Relaxed point defects in W3TeSc2Li2O16 (P2)

Each is one defect in a periodic cell, named by the atoms that it adds and removes. Nearby atoms may have rearranged, and its site needn't be the most stable one. Unless it was free, the lattice is the bulk crystal's, which may come from another functional.

One O vacancy (Li8O63Sc8Te4W12), relaxed in r2SCAN:
95
Lattice="-9.5561 -5.7457 0.0294 19.1123 0 -0.0587 -0.2209 5.7457 9.9169" pbc="T T T"
W -4.8 -4.722 0.025
W 9.557 -4.72 -0.02
Sc 7.183 -1.955 0.04
W 0.032 -4.777 0.056
Sc -2.371 -1.992 0.079
O 1.224 -3.641 0.709
O 5.963 -3.613 0.704
O 10.75 -3.628 0.721
O -3.592 -3.625 0.753
O 10.6 -0.696 0.783
O 1.044 -0.675 0.927
O 5.807 -0.665 0.939
O 15.334 -0.696 0.885
O 18.083 0.507 1.478
O 3.759 0.551 1.499
O 13.314 0.565 1.474
O 8.609 0.41 1.575
O 8.223 -2.25 1.697
O -1.238 -2.197 1.747
O 3.542 -2.148 1.701
O 13.014 -2.142 1.724
W 14.245 -1.036 2.425
Li -7.095 -4.167 2.463
Li -2.419 -4.112 2.535
Li 2.341 -3.96 2.471
Li 7.053 -3.92 2.465
W 4.721 -1.054 2.478
Te 9.543 -1.148 2.49
Te -0.06 -0.97 2.482
O 1.122 -2.164 3.26
O 5.872 -2.168 3.254
O -3.703 -2.142 3.258
O 0.892 0.556 3.396
O 5.64 0.563 3.424
O 15.184 0.555 3.392
O 10.497 0.604 3.45
O 13.143 -0.662 3.989
O -1.155 -0.645 4.044
O 3.607 -0.65 4.008
O 8.368 -0.638 4.05
O 8.219 2.119 4.23
O 17.775 2.136 4.178
O 3.424 2.17 4.221
O 13.008 2.161 4.201
Sc 2.252 -1.955 4.932
W -0.134 1.047 4.945
W 4.633 1.046 4.941
W 9.462 1.031 4.902
W 14.209 1.052 4.917
Sc -2.482 -1.98 4.986
Sc 7.07 -1.904 4.993
Sc -7.146 -1.902 5.145
O 1.092 2.197 5.527
O 15.421 2.139 5.643
O 5.847 2.145 5.657
O 10.635 2.132 5.674
O 10.484 -0.688 5.843
O -3.841 -0.666 5.911
O 0.929 -0.629 5.873
O 5.688 -0.641 5.882
O 13.205 0.539 6.421
O 8.435 0.509 6.503
O -1.12 0.564 6.498
O 3.642 0.57 6.458
O 17.753 3.534 6.636
O 8.208 3.587 6.624
O 13 3.601 6.643
O 3.477 3.581 6.734
Te -0.17 -0.959 7.435
W 4.623 -1.034 7.43
Te 9.365 -0.97 7.41
Li 6.989 1.737 7.433
Li 11.78 1.777 7.36
W -4.864 -1.003 7.482
Li 2.254 1.712 7.458
Li -2.54 1.819 7.484
O 10.564 3.556 8.147
O 1.008 3.56 8.182
O 5.813 3.577 8.181
O 15.344 3.594 8.166
O 0.78 0.535 8.362
O 10.353 0.513 8.372
O -3.985 0.556 8.407
O 5.549 0.566 8.379
O 13.071 5.089 8.934
O 17.85 5.049 8.964
O 3.545 5.081 8.984
O 8.278 5.057 8.954
O 12.902 2.128 9.147
O 3.336 2.139 9.175
O 8.12 2.093 9.186
O -1.453 2.041 9.305
Sc 2.153 3.792 9.849
Sc 11.705 3.796 9.808
W 4.538 1.032 9.9
